Relaxed point defects in Ag2In2GeSe6 (Cc)

Each is one defect in a periodic cell, named by the atoms that it adds and removes. Nearby atoms may have rearranged, and its site needn't be the most stable one. Unless it was free, the lattice is the bulk crystal's, which may come from another functional.

One interstitial Ge atom (Ag12Ge7In12Se36, charge +2), loosely relaxed in r2SCAN+rVV10:
67
Lattice="4.2605 0 -11.9697 -12.7573 0 0.0194 -6.3786 11.2721 0.0097" pbc="T T T"
In -10.553 4.106 -11.89
In -4.272 7.961 -11.944
Se -6.227 2.006 -11.382
Se 0.227 5.734 -11.371
Se -6.356 9.383 -11.267
Se 2.339 1.843 -10.579
Se -3.948 5.725 -10.596
Se -10.435 9.566 -10.51
Ag -6.527 5.136 -10.262
Ag -13.033 9.231 -10.111
Ag -0.255 1.494 -9.94
Ge -6.03 1.834 -9.069
Ge -12.392 5.506 -9.034
Ge -6.12 9.22 -8.949
Se -10.065 5.313 -8.596
Se -3.786 1.968 -8.479
Se -3.84 9.321 -8.419
Se -7.412 0.066 -8.336
In -9.377 2.58 -8.275
Se -0.892 3.688 -8.325
In -3.145 6.77 -8.324
In -9.628 10.69 -8.295
Se -7.018 7.161 -8.162
Se -13.325 7.471 -8.129
Se -7.011 3.689 -8.038
Se -7.072 11.067 -7.886
Ge -9.382 7.021 -6.857
Se -3.746 5.609 -6.056
Se -10.407 1.834 -6.014
Ag -4.196 3 -5.976
Se -10.576 9.9 -5.967
Ag -4.238 10.461 -5.958
In 0.109 3.214 -5.936
In -12.867 11.187 -5.854
Ag -11.979 7.685 -5.809
In -5.983 6.817 -5.623
Se -1.932 1.696 -5.356
Se -8.178 5.287 -5.38
Se -14.606 9.292 -5.341
Se -12.426 5.45 -4.55
Se -6.117 9.201 -4.551
Se -6.148 2.03 -4.425
Ag -8.704 9.67 -4.045
Ag -8.79 2.161 -3.935
Ag -2.214 5.791 -3.863
Ge -1.793 1.946 -3.037
Ge -8.219 5.763 -3.022
Ge -14.53 9.509 -3.007
Se -5.91 5.74 -2.565
Se -12.274 1.927 -2.496
Se -9.497 0.023 -2.352
Se -9.537 7.575 -2.431
Se -12.289 9.514 -2.385
In -5.221 0.8 -2.272
Se -3.124 3.731 -2.324
In -11.607 4.47 -2.258
In -5.223 8.303 -2.24
Se -2.718 0.062 -1.981
Se -15.456 7.618 -1.96
Se -9.077 3.893 -1.907
Ag -12.749 0.701 -0.067
Se -6.155 1.823 -0.054
Ag -6.297 4.465 -0.08
Se -12.609 5.534 -0.117
Se -6.282 9.333 -0.113
In -8.419 0.502 0.008
Ag -12.925 8.152 -0.021

One interstitial Ge atom (Ag12Ge7In12Se36, charge +3, atomic moments summing to 0.7 μB), relaxed in r2SCAN+rVV10:
67
Lattice="4.2605 0 -11.9697 -12.7573 0 0.0194 -6.3786 11.2721 0.0097" pbc="T T T"
In -4.33 0.454 -11.94
Ag -8.574 8.12 -11.724
Se -6.39 1.954 -11.349
Se 0.06 5.801 -11.322
Se -6.332 9.481 -11.339
Se 2.281 1.939 -10.744
Se -4.082 5.778 -10.506
Se -10.473 9.557 -10.492
Ag -0.238 1.181 -10.347
Ag -12.993 8.72 -10.243
Ag -6.689 5.608 -10.096
Ge -6.07 1.808 -9.061
Ge -12.454 5.661 -8.976
Ge -6.105 9.327 -8.992
Se -3.806 2.019 -8.52
In -10.247 3.145 -8.452
Se -10.159 5.758 -8.526
Se -3.823 9.48 -8.509
Se -0.447 3.528 -8.344
In -3.231 6.923 -8.304
In -9.571 10.712 -8.302
Se -7.299 7.464 -8.25
Se -7.319 3.59 -8.055
Se -7.028 11.249 -8.008
Se -13.448 7.484 -7.922
Se -13.48 11.247 -7.933
Ge -7.818 1.801 -6.393
Se -10.479 1.886 -6.095
Ag -4.122 3.108 -6.062
Se -3.989 5.739 -6.097
Se -10.129 9.329 -6.125
Ag -10.516 6.685 -5.999
Ag -4.28 10.472 -6.023
In -6.276 6.983 -5.858
In 0 3.393 -5.732
Se -1.95 1.727 -5.368
Se -8.276 5.368 -5.328
Se -14.654 9.373 -5.344
In -12.25 10.423 -5.244
Se -5.868 1.757 -4.499
Se -12.486 5.657 -4.504
Se -6.073 9.236 -4.534
Ag -2.357 5.937 -4.011
Ag -8.642 9.61 -3.953
Ag -8.632 2.073 -3.847
Ge -1.82 1.989 -3.039
Ge -8.186 5.71 -3.013
Ge -14.605 9.499 -3.001
Se -12.292 2.019 -2.552
Se -12.278 9.583 -2.525
Se -9.572 0.026 -2.374
Se -3.209 3.77 -2.432
Se -5.925 5.663 -2.442
Se -9.54 7.515 -2.391
In -11.64 4.574 -2.254
In -5.24 8.202 -2.28
Se -2.675 0.076 -1.962
In -5.171 0.857 -2.03
Se -9.132 3.849 -1.928
Se -15.449 7.605 -1.925
Ag -12.848 0.628 -0.164
Se -12.69 5.53 -0.082
Se -6.251 9.292 -0.133
Se -6.372 1.895 -0.023
In -14.981 4.225 -0.019
Ag -6.481 4.534 0.01
In -8.528 7.963 0.007

One interstitial In atom (Ag12Ge6In13Se36, charge +3), loosely relaxed in r2SCAN+rVV10:
67
Lattice="4.2605 0 -11.9697 -12.7573 0 0.0194 -6.3786 11.2721 0.0097" pbc="T T T"
In -4.35 0.117 -11.915
Se -1.967 1.541 -11.947
In -4.192 8.096 -11.879
In -3.867 3.618 -11.703
In -10.478 4.362 -11.721
Se -6.066 2.08 -11.306
Se 0.1 5.785 -11.315
Se -6.241 9.597 -11.286
Se 2.376 2.058 -10.488
Se -4.107 5.852 -10.392
Se -10.355 9.357 -10.407
Ag -12.974 9.126 -9.898
Ag -0.163 1.734 -9.808
Ag -6.686 5.484 -9.787
Ge -12.461 5.53 -8.968
Ge -6.074 9.311 -8.973
Ge -6.018 1.815 -8.92
Se -10.177 5.561 -8.48
Se -3.782 9.258 -8.503
Se -7.375 0.001 -8.387
Se -3.745 1.848 -8.422
Se -1.065 3.783 -8.261
Se -7.454 7.571 -8.253
In -9.495 3.02 -8.189
In -9.46 10.539 -8.206
In -3.045 6.762 -8.035
Se -6.967 3.674 -7.864
Se -13.292 7.429 -7.854
Se -6.944 11.205 -7.879
Se -10.519 1.932 -6.061
Ag -10.741 6.889 -6.053
Ag -4.322 10.561 -6.062
Ag -4.213 3.057 -5.973
Se -4.145 5.69 -5.98
Se -10.465 9.511 -6.034
In -12.749 10.801 -5.957
In 0.007 3.316 -5.877
In -6.387 7.095 -5.887
Se -8.473 5.585 -5.375
Se -14.808 9.288 -5.381
Se -1.987 1.748 -5.266
Se -6.142 1.765 -4.569
Se -12.533 5.539 -4.494
Se -6.171 9.319 -4.517
Ag -8.732 1.969 -4.156
Ag -2.38 5.935 -4.028
Ag -8.776 9.663 -3.984
Ge -8.222 5.823 -3.078
Ge -14.618 9.433 -3.06
Ge -1.839 1.978 -2.952
Se -5.954 5.713 -2.58
Se -12.358 9.361 -2.481
Se -9.521 0.005 -2.364
In -5.325 0.613 -2.391
Se -12.351 1.907 -2.266
Se -9.519 7.558 -2.256
In -5.267 8.285 -2.292
Se -9.16 3.806 -2.209
Se -3.01 3.868 -2.206
In -11.802 4.483 -2.222
Se -2.808 0.091 -1.945
Se -15.527 7.591 -1.936
Ag -5.445 3.891 -0.73
Ag -0.452 0.521 -0.1
Se -12.468 5.629 0.002
Ag -12.721 8.259 -0.024
Se -6.133 9.292 -0.035

One interstitial In atom (Ag12Ge6In13Se36, charge +1), relaxed in r2SCAN+rVV10:
67
Lattice="4.2605 0 -11.9697 -12.7573 0 0.0194 -6.3786 11.2721 0.0097" pbc="T T T"
Ag -8.376 0.873 -11.926
In -10.607 4.248 -11.845
Se -6.007 2.05 -11.255
Se 0.062 5.741 -11.329
Se -6.369 9.66 -11.328
Se -4.061 6.066 -10.608
Se -10.449 9.382 -10.563
Se 2.382 1.988 -10.542
Ag -0.226 1.514 -10.088
In -3.254 3.309 -9.982
Ag -13.06 9.083 -10.015
Ag -6.563 5.455 -9.932
Ge -12.523 5.521 -8.986
Ge -6.157 9.35 -9.015
Ge -6.163 1.705 -8.936
Se -10.252 5.605 -8.446
Se -3.905 9.497 -8.445
Se -13.894 11.19 -8.361
In -9.568 3.06 -8.264
In -3.223 6.979 -8.299
Se -7.455 7.529 -8.31
In -9.524 10.249 -8.277
Se -0.843 3.596 -8.231
Se -7.023 3.676 -7.989
Se -7.119 11.208 -7.953
Se -4.064 1.505 -7.89
Se -13.432 7.414 -7.945
Se -4.101 5.85 -6.109
Se -10.55 9.314 -6.079
Se -10.38 1.972 -6.022
Ag -4.308 10.627 -5.97
In -12.743 10.788 -6
Ag -10.672 6.689 -5.944
In -6.408 7.094 -5.903
In 0.125 3.264 -5.751
Ag -4.254 3.29 -5.692
Se -14.8 9.274 -5.383
Se -2 1.822 -5.302
Se -8.369 5.473 -5.325
Se -6.135 1.712 -4.566
Se -6.187 9.341 -4.572
Se -12.57 5.553 -4.468
Ag -8.801 9.713 -4.169
Ag -8.691 2.179 -3.953
Ag -2.447 5.861 -3.991
Ge -14.611 9.448 -3.072
Ge -1.815 1.984 -2.977
Ge -8.22 5.782 -3.01
Se -5.932 5.774 -2.546
Se -12.349 9.268 -2.53
Se -9.495 0.029 -2.387
In -5.226 0.509 -2.442
Se -12.295 1.964 -2.427
Se -9.504 7.62 -2.383
Se -3.135 3.777 -2.281
In -5.312 8.341 -2.304
In -11.662 4.535 -2.224
Se -2.697 0.026 -2.035
Se -15.572 7.614 -1.973
Se -9.123 3.894 -1.936
Ag -6.154 4.245 -0.362
Se -6.143 1.594 -0.225
Se -6.193 9.474 -0.126
In -8.455 0.293 -0.019
Se -12.584 5.542 -0.01
Ag -12.761 8.159 -0.046
In -8.526 8.278 -0.023

One interstitial In atom (Ag12Ge6In13Se36, charge +2, atomic moments summing to 0.7 μB), relaxed in r2SCAN+rVV10:
67
Lattice="4.2605 0 -11.9697 -12.7573 0 0.0194 -6.3786 11.2721 0.0097" pbc="T T T"
In -4.265 0.167 -11.939
In -4.205 8.203 -11.891
In -10.518 4.32 -11.771
Se -6.148 1.975 -11.343
In -3.793 3.601 -11.335
Se 0.081 5.761 -11.327
Se -6.277 9.644 -11.268
Se 2.416 2.035 -10.51
Se -10.375 9.355 -10.445
Se -4.199 6.074 -10.332
Ag -0.148 1.682 -9.897
Ag -12.985 9.108 -9.919
Ag -6.756 5.523 -9.806
Ge -6.077 1.784 -8.973
Ge -12.497 5.533 -8.976
Ge -6.116 9.351 -8.947
Se -3.791 1.855 -8.482
Se -10.211 5.595 -8.467
Se -3.841 9.443 -8.422
Se -13.763 11.238 -8.357
Se -1.014 3.722 -8.293
In -9.487 10.527 -8.251
In -9.532 3.053 -8.206
Se -7.479 7.595 -8.211
In -3.133 6.938 -8.058
Se -6.986 3.668 -7.915
Se -13.342 7.425 -7.869
Se -7.004 11.243 -7.874
Se -10.482 9.483 -6.078
Se -10.472 2.001 -6.019
Ag -4.271 3.1 -6.048
Se -4.133 5.736 -6.001
Ag -10.676 6.842 -6.027
Ag -4.346 10.656 -5.976
In -12.765 10.771 -5.951
In 0.016 3.327 -5.879
In -6.401 7.074 -5.85
Se -14.838 9.285 -5.374
Se -2.03 1.802 -5.314
Se -8.438 5.52 -5.312
Se -6.102 1.711 -4.567
Se -12.553 5.569 -4.509
Se -6.155 9.305 -4.502
Ag -8.678 2.057 -4.06
Ag -8.768 9.635 -4.07
Ag -2.407 5.884 -3.991
Ge -14.602 9.401 -3.056
Ge -1.838 1.961 -2.996
Ge -8.209 5.765 -2.997
In -5.246 0.453 -2.452
Se -5.939 5.687 -2.508
Se -12.33 9.211 -2.548
Se -12.324 1.927 -2.417
Se -15.848 11.269 -2.367
In -11.749 4.501 -2.262
Se -9.475 7.571 -2.27
In -5.284 8.259 -2.267
Se -3.062 3.803 -2.225
Se -9.171 3.817 -2.059
Se -2.716 0.029 -1.995
Se -15.537 7.579 -1.925
Ag -5.507 3.81 -0.595
Ag -12.914 0.687 -0.078
Se -6.089 1.336 -0.088
Se -12.514 5.596 -0.032
Ag -12.701 8.234 -0.015
Se -6.13 9.36 -0.05

Se in place of one Ag atom (Ag11Ge6In12Se37, charge +3), loosely relaxed in r2SCAN+rVV10:
66
Lattice="4.2605 0 -11.9697 -12.7573 0 0.0194 -6.3786 11.2721 0.0097" pbc="T T T"
Se -8.312 5.671 -11.921
In -4.255 7.917 -11.865
Ag -8.535 8.301 -11.894
Se 0.066 5.789 -11.353
Se -6.316 2.013 -11.319
Se -6.219 9.531 -11.322
Se 2.3 2.163 -10.536
Se -3.997 5.684 -10.533
Se -10.483 9.462 -10.497
Ag -0.259 1.612 -9.984
Ag -6.557 5.377 -9.909
Ag -13.102 9.108 -9.935
Ge -12.45 5.569 -9.022
Ge -6.076 9.279 -8.996
Ge -6.159 1.738 -8.895
Se -3.851 1.851 -8.6
Se -10.192 5.689 -8.446
Se -3.824 9.321 -8.411
Se -0.855 3.66 -8.326
In -3.194 6.768 -8.265
Se -7.362 7.461 -8.311
In -9.552 10.537 -8.292
Se -13.805 11.19 -8.279
In -9.552 3.16 -8.201
Se -7.031 11.17 -7.967
Se -7 3.672 -7.91
Se -13.422 7.385 -7.909
Se -10.396 1.926 -6.062
Ag -4.085 2.959 -6.095
Se -4.083 5.628 -6.097
Se -10.458 9.459 -6.093
Ag -10.683 6.814 -5.977
Ag -4.274 10.55 -5.965
In 0.149 3.306 -5.904
In -6.327 6.997 -5.927
In -12.716 10.774 -5.859
Se -8.396 5.489 -5.361
Se -1.827 1.674 -5.322
Se -14.757 9.249 -5.323
Se -6.038 1.756 -4.56
Se -12.561 5.554 -4.526
Se -6.157 9.225 -4.543
Ag -8.638 2.099 -4.066
Ag -2.426 5.932 -4.065
Ag -8.757 9.663 -4.078
Ge -1.88 1.944 -3.019
Ge -8.15 5.625 -3.047
Ge -14.575 9.464 -3.01
Se -5.914 5.595 -2.457
Se -9.475 0.041 -2.355
Se -3.142 3.784 -2.385
Se -12.313 9.415 -2.414
In -5.253 0.689 -2.292
Se -9.521 7.443 -2.344
In -5.25 8.153 -2.344
Se -12.35 2.094 -2.239
In -11.385 5.234 -2.202
Se -2.679 0.019 -1.956
Se -9.203 3.777 -2.021
Se -15.489 7.577 -1.955
Se -12.665 0.938 -0.204
Se -6.203 1.766 -0.095
Se -6.185 9.196 -0.1
In -8.407 0.34 0.008
In -14.866 4.385 -0.026
Ag -6.407 4.38 -0.023

Se in place of one Ag atom (Ag11Ge6In12Se37, charge +1), loosely relaxed in r2SCAN+rVV10:
66
Lattice="4.2605 0 -11.9697 -12.7573 0 0.0194 -6.3786 11.2721 0.0097" pbc="T T T"
Se -1.742 9.093 -11.958
In -4.2 0.345 -11.946
In -4.184 7.957 -11.878
Se -8.668 0.394 -11.509
Se -6.66 1.707 -11.393
Se 0.067 5.785 -11.3
Se -6.152 9.569 -11.309
Se 2.304 2.162 -10.557
Se -4 5.723 -10.528
Se -10.348 9.459 -10.5
Ag -0.321 1.633 -10.021
Ag -6.597 5.411 -10.004
Ag -12.86 9.094 -9.755
Ge -6.198 1.707 -8.999
Ge -12.481 5.511 -8.956
Ge -6.06 9.3 -8.985
Se -3.885 1.86 -8.709
Se -10.192 5.684 -8.493
Se -3.805 9.33 -8.405
In -3.17 6.775 -8.26
Se -7.354 7.476 -8.321
In -9.505 10.608 -8.278
In -9.565 3.154 -8.236
Se -0.889 3.645 -8.236
Se -13.765 11.165 -8.199
Se -7.002 3.672 -8.021
Se -6.977 11.203 -7.952
Se -13.407 7.354 -7.838
Ag -4.262 3.023 -6.156
Se -10.385 1.962 -6.091
Se -4.093 5.673 -6.088
Se -10.397 9.533 -6.07
Ag -10.591 6.897 -6.039
Ag -4.232 10.6 -5.976
In -6.345 7.017 -5.92
In -12.673 10.815 -5.821
In 0.1 3.241 -5.728
Se -2.047 1.757 -5.377
Se -8.395 5.501 -5.333
Se -14.724 9.274 -5.314
Se -12.497 5.64 -4.602
Se -6.118 9.265 -4.563
Se -6.115 1.81 -4.543
Ag -2.349 5.916 -4.096
Ag -8.728 2.156 -4.018
Ag -8.712 9.718 -4.011
Ge -1.81 2.005 -3.05
Ge -8.196 5.709 -3.007
Ge -14.557 9.488 -3.002
Se -12.252 2.093 -2.749
Se -5.93 5.619 -2.468
Se -3.09 3.841 -2.376
In -5.235 8.166 -2.37
Se -12.295 9.47 -2.43
Se -9.507 0.029 -2.349
In -5.24 0.757 -2.306
In -11.669 4.632 -2.338
Se -9.415 7.583 -2.324
Se -2.717 0.125 -1.965
Se -9.181 3.842 -1.964
Se -15.471 7.58 -1.984
Se -6.261 1.791 -0.111
Se -12.543 5.621 -0.087
In -14.853 4.392 0.009
Ag -6.397 4.414 -0.014
Ag -12.681 8.261 0.007

Se in place of one Ge atom (Ag12Ge5In12Se37, charge +2), relaxed in r2SCAN+rVV10:
66
Lattice="4.2605 0 -11.9697 -12.7573 0 0.0194 -6.3786 11.2721 0.0097" pbc="T T T"
In -10.566 4.278 -11.889
Se -6.583 1.858 -11.479
Se 0.12 5.775 -11.364
Se -6.239 9.45 -11.39
Se 2.318 2.014 -10.567
Se -4.047 5.675 -10.499
Se -10.433 9.582 -10.549
Ag -0.294 1.712 -10.061
Ag -13.006 9.106 -9.989
Ag -6.636 5.405 -9.794
Ge -6.027 9.343 -9.068
Se -6.057 1.83 -9.038
Ge -12.46 5.569 -9.026
Se -10.179 5.616 -8.492
Se -3.783 9.364 -8.422
In -9.611 3.054 -8.296
Se -0.992 3.761 -8.297
In -3.119 6.792 -8.301
Se -7.348 7.565 -8.296
In -9.452 10.479 -8.29
Se -13.717 11.256 -8.326
Se -3.882 1.827 -8.068
Se -6.966 11.247 -8.046
Se -13.354 7.447 -7.932
Se -7.037 3.657 -7.763
Se -10.434 1.968 -6.084
Se -4.029 5.758 -6.074
Se -10.394 9.453 -6.074
Ag -10.624 6.816 -6.037
Ag -4.289 10.605 -5.982
In 0.106 3.371 -5.935
In -6.274 7.111 -5.926
In -12.628 10.815 -5.843
Ag -4.035 3.135 -5.689
Se -8.309 5.494 -5.473
Se -14.717 9.315 -5.387
Se -1.8 1.682 -5.286
Se -6.081 1.786 -4.501
Se -12.47 5.567 -4.518
Se -6.137 9.309 -4.523
Ag -8.709 2.094 -4.059
Ag -2.318 5.914 -4.037
Ag -8.749 9.649 -3.978
Ge -8.138 5.637 -3.103
Ge -14.554 9.471 -3.054
Ge -1.796 1.976 -2.944
Se -5.891 5.631 -2.507
Se -9.528 0.004 -2.438
Se -3.072 3.817 -2.35
Se -9.486 7.445 -2.441
Se -12.302 9.439 -2.439
Se -12.255 1.966 -2.342
In -5.254 8.199 -2.316
In -5.307 0.721 -2.22
In -11.572 4.603 -2.244
Se -9.087 3.792 -2.009
Se -15.475 7.602 -1.975
Se -2.747 0.083 -1.936
Ag -0.327 0.459 -0.168
In -8.581 0.474 -0.056
Se -6.317 1.828 -0.069
Se -6.231 9.161 -0.086
Ag -6.413 4.482 -0.044
Se -12.527 5.557 -0.004
In -8.518 7.845 0
Ag -12.834 8.184 -0.004

Se in place of one Ge atom (Ag12Ge5In12Se37, charge +1, atomic moments summing to 0.7 μB), relaxed in r2SCAN+rVV10:
66
Lattice="4.2605 0 -11.9697 -12.7573 0 0.0194 -6.3786 11.2721 0.0097" pbc="T T T"
In -10.575 4.256 -11.893
In -4.233 7.911 -11.931
Se -6.404 1.892 -11.439
Se 0.127 5.769 -11.343
Se -6.237 9.486 -11.347
Se 2.357 2.013 -10.547
Se -4.037 5.706 -10.513
Se -10.403 9.54 -10.53
Ag -0.253 1.657 -10.041
Ag -12.997 9.094 -9.993
Ag -6.644 5.398 -9.897
Se -6.069 1.795 -9.014
Ge -12.463 5.558 -9.006
Ge -6.049 9.318 -9.026
Se -10.192 5.614 -8.46
Se -3.721 1.896 -8.399
Se -3.794 9.346 -8.43
In -9.588 3.056 -8.264
Se -0.966 3.725 -8.297
In -3.139 6.781 -8.287
Se -7.349 7.519 -8.288
In -9.477 10.544 -8.287
Se -13.767 11.168 -8.289
Se -6.967 11.221 -7.992
Se -13.374 7.435 -7.931
Se -7.049 3.72 -7.822
Se -10.44 1.954 -6.065
Se -4.047 5.727 -6.073
Se -10.403 9.485 -6.081
Ag -10.622 6.844 -6.015
Ag -4.254 10.583 -5.983
Ag -4.182 3.088 -5.906
In 0.064 3.302 -5.899
In -6.3 7.076 -5.903
In -12.673 10.783 -5.856
Se -8.343 5.51 -5.392
Se -1.938 1.721 -5.322
Se -14.731 9.269 -5.341
Se -6.11 1.773 -4.55
Se -12.485 5.544 -4.538
Se -6.128 9.299 -4.532
Ag -8.723 2.131 -4.029
Ag -2.329 5.905 -4.033
Ag -8.741 9.661 -3.993
Ge -1.81 1.984 -2.999
Ge -8.176 5.694 -3.048
Ge -14.563 9.481 -3.016
Se -5.918 5.647 -2.481
Se -9.491 0.03 -2.374
Se -12.292 1.946 -2.426
Se -9.486 7.514 -2.381
Se -12.303 9.442 -2.437
In -5.276 0.727 -2.278
Se -3.091 3.811 -2.342
In -11.631 4.524 -2.271
In -5.27 8.207 -2.305
Se -2.738 0.095 -1.954
Se -9.115 3.827 -1.977
Se -15.493 7.601 -1.966
Ag -12.971 0.546 -0.081
Se -6.229 1.819 -0.096
Se -6.212 9.226 -0.087
In -8.481 0.469 0.012
Ag -6.402 4.463 -0.022
Se -12.551 5.558 -0.048
Ag -12.802 8.194 0.009

Se in place of one In atom (Ag12Ge6In11Se37, charge +1), loosely relaxed in r2SCAN+rVV10:
66
Lattice="4.2605 0 -11.9697 -12.7573 0 0.0194 -6.3786 11.2721 0.0097" pbc="T T T"
In -10.57 4.276 -11.896
Ag -2.011 4.587 -11.932
In -4.209 7.955 -11.895
Ag -8.474 8.191 -11.904
Se -4.122 0.55 -11.677
Se -6.346 1.663 -11.431
Se 0.222 5.882 -11.286
Se -6.208 9.52 -11.305
Se 2.337 2.048 -10.53
Se -3.99 5.736 -10.52
Se -10.45 9.277 -10.523
Ag -0.288 1.603 -10.043
Ag -6.601 5.404 -10.03
Ag -13.047 9.051 -9.976
Ge -6.105 1.685 -9.056
Ge -6.065 9.276 -8.987
Ge -12.445 5.562 -8.948
Se -3.806 1.679 -8.644
Se -10.184 5.616 -8.368
Se -3.822 9.334 -8.36
In -9.516 3.07 -8.266
Se -0.984 3.724 -8.345
In -3.151 6.778 -8.256
Se -7.373 7.457 -8.31
In -9.546 10.352 -8.304
Se -13.769 11.176 -8.288
Se -6.952 3.631 -8.066
Se -7.054 11.166 -8.003
Se -13.398 7.424 -7.867
Se -10.458 1.968 -6.091
Ag -4.169 3.005 -6.139
Se -4.066 5.662 -6.081
Se -10.478 9.446 -6.041
Ag -4.425 10.629 -6.012
In 0.036 3.318 -5.947
Ag -10.629 6.807 -5.909
In -6.328 6.994 -5.926
In -12.714 10.831 -5.889
Se -1.954 1.716 -5.381
Se -8.357 5.452 -5.319
Se -14.849 9.494 -5.177
Se -6.074 1.813 -4.594
Se -6.187 9.238 -4.56
Se -12.542 5.526 -4.526
Ag -8.655 2.458 -4.243
Ag -2.394 5.978 -4.027
Ag -8.77 9.66 -4.015
Ge -1.817 1.996 -3.061
Ge -8.193 5.71 -2.992
Ge -14.509 9.539 -2.87
Se -5.92 5.652 -2.461
Se -12.313 1.883 -2.446
Se -3.063 3.842 -2.355
Se -12.242 9.436 -2.406
In -5.285 0.755 -2.316
In -11.651 4.45 -2.305
Se -9.463 7.543 -2.332
In -5.327 8.21 -2.31
Se -9.123 0.276 -2.088
Se -2.749 0.111 -2.005
Se -9.132 3.814 -1.97
Se -15.54 7.662 -1.939
Se -6.123 1.961 -0.153
Ag -0.363 0.616 -0.131
Se -12.541 5.549 -0.105
Se -6.21 9.289 -0.097

Ag in place of one Se atom (Ag13Ge6In12Se35, charge +1), relaxed in r2SCAN+rVV10:
66
Lattice="4.2605 0 -11.9697 -12.7573 0 0.0194 -6.3786 11.2721 0.0097" pbc="T T T"
In -10.548 4.159 -11.891
In -4.306 0.616 -11.829
Se 0.222 5.766 -11.352
Se -6.288 9.382 -11.394
Se -6.353 2.183 -11.229
Se -3.918 5.7 -10.585
Se 2.371 1.928 -10.531
Se -10.475 9.607 -10.531
Ag -6.514 5.285 -10.086
Ag -0.267 1.571 -9.966
Ag -13.077 9.269 -9.924
Ge -6.084 9.201 -9.078
Ge -12.399 5.526 -9.02
Ge -6.256 2.109 -8.844
Se -10.114 5.555 -8.459
Se -3.828 9.34 -8.475
Se -3.911 1.983 -8.44
Se -7.399 0.106 -8.264
In -9.505 2.959 -8.27
Se -0.938 3.712 -8.344
In -3.097 6.797 -8.34
Se -7.211 7.265 -8.343
In -9.645 10.672 -8.29
Se -13.327 7.439 -7.979
Se -7.063 11.055 -7.989
Ag -7.008 3.919 -7.245
Se -10.432 1.938 -6.053
Se -4.004 5.714 -6.1
Ag -10.664 6.831 -6.089
Se -10.466 9.484 -6.106
Ag -4.396 3.116 -6.017
Ag -4.238 10.58 -6.04
In 0.045 3.279 -5.934
In -6.208 7.138 -5.902
In -12.745 10.788 -5.899
Se -8.266 5.511 -5.464
Se -2.043 1.806 -5.382
Se -14.765 9.256 -5.304
Se -12.46 5.513 -4.557
Se -6.146 1.745 -4.527
Se -6.124 9.337 -4.532
Ag -8.767 9.657 -4.054
Ag -8.753 2.037 -3.995
Ag -2.304 5.861 -4.003
Ge -1.825 1.944 -3.055
Ge -8.125 5.627 -3.069
Ge -14.587 9.501 -2.978
Se -12.309 1.893 -2.496
Se -5.872 5.663 -2.508
Se -9.444 7.471 -2.473
Se -12.32 9.434 -2.438
Se -9.522 0.032 -2.269
Se -3.081 3.771 -2.332
In -11.638 4.453 -2.295
In -5.258 8.248 -2.285
In -5.27 0.704 -2.245
Se -2.74 0.058 -1.989
Se -9.102 3.792 -2.001
Se -15.493 7.587 -1.967
Ag -12.735 0.669 -0.053
Se -6.211 1.802 -0.066
Ag -6.264 4.429 -0.052
Se -12.565 5.532 -0.091
Se -6.228 9.29 -0.103
In -8.474 7.908 -0.032
Ag -12.92 8.181 0.019

Ag in place of one Se atom (Ag13Ge6In12Se35, charge -1), relaxed in r2SCAN+rVV10:
66
Lattice="4.2605 0 -11.9697 -12.7573 0 0.0194 -6.3786 11.2721 0.0097" pbc="T T T"
Ag -8.482 0.878 -11.86
In -10.68 4.169 -11.914
Ag -2.136 4.386 -11.919
In -4.201 0.642 -11.622
Se 0.099 5.783 -11.374
Se -6.284 9.411 -11.357
Se -6.249 2.212 -11.03
Se 2.236 1.994 -10.55
Se -4.038 5.72 -10.567
Se -10.453 9.475 -10.56
Ag -6.7 4.876 -10.033
Ag -13.087 9.322 -9.981
Ag -0.299 1.592 -9.762
Ge -12.435 5.657 -9.025
Ge -6.018 9.172 -9.049
Se -3.501 1.635 -8.653
Ge -5.861 2.151 -8.585
In -9.197 3.199 -8.471
Se -10.203 5.799 -8.52
Se -3.769 9.366 -8.476
Se -7.105 7.191 -8.373
Se -7.216 0.167 -8.264
Se -0.984 3.841 -8.325
In -3.135 6.8 -8.344
In -9.572 10.374 -8.266
Se -13.417 7.54 -8.005
Se -7.017 10.941 -7.887
Ag -6.889 4.002 -7.192
Se -10.444 2.042 -6.228
Ag -4.37 3.055 -6.134
Se -3.992 5.7 -6.102
In 0.069 3.295 -5.968
Ag -10.697 6.723 -6.047
Se -10.507 9.392 -6.041
Ag -4.289 10.714 -6.049
In -6.218 7.1 -5.89
In -12.76 10.776 -5.894
Se -2.036 1.805 -5.407
Se -8.272 5.497 -5.422
Se -14.844 9.337 -5.252
Se -6.173 1.741 -4.531
Se -12.51 5.509 -4.516
Se -6.117 9.321 -4.539
Ag -8.873 2.064 -4.117
Ag -8.747 9.655 -4.083
Ag -2.356 5.926 -3.991
Ge -1.853 1.956 -3.071
Ge -8.167 5.657 -3.043
Ge -14.63 9.566 -2.924
Se -12.358 1.869 -2.417
Se -3.133 3.79 -2.394
Se -5.922 5.682 -2.438
Se -9.454 7.509 -2.418
Se -12.35 9.405 -2.441
In -5.313 0.688 -2.274
In -11.675 4.422 -2.277
In -5.309 8.261 -2.262
Se -9.446 0.129 -2.137
Se -2.778 0.052 -2.048
Se -9.133 3.78 -2.027
Se -15.543 7.631 -1.946
Se -12.64 5.496 -0.094
Se -6.266 9.4 -0.12
Se -6.113 1.773 -0.047
In -8.466 7.947 0.007
Ag -12.867 8.133 -0.006
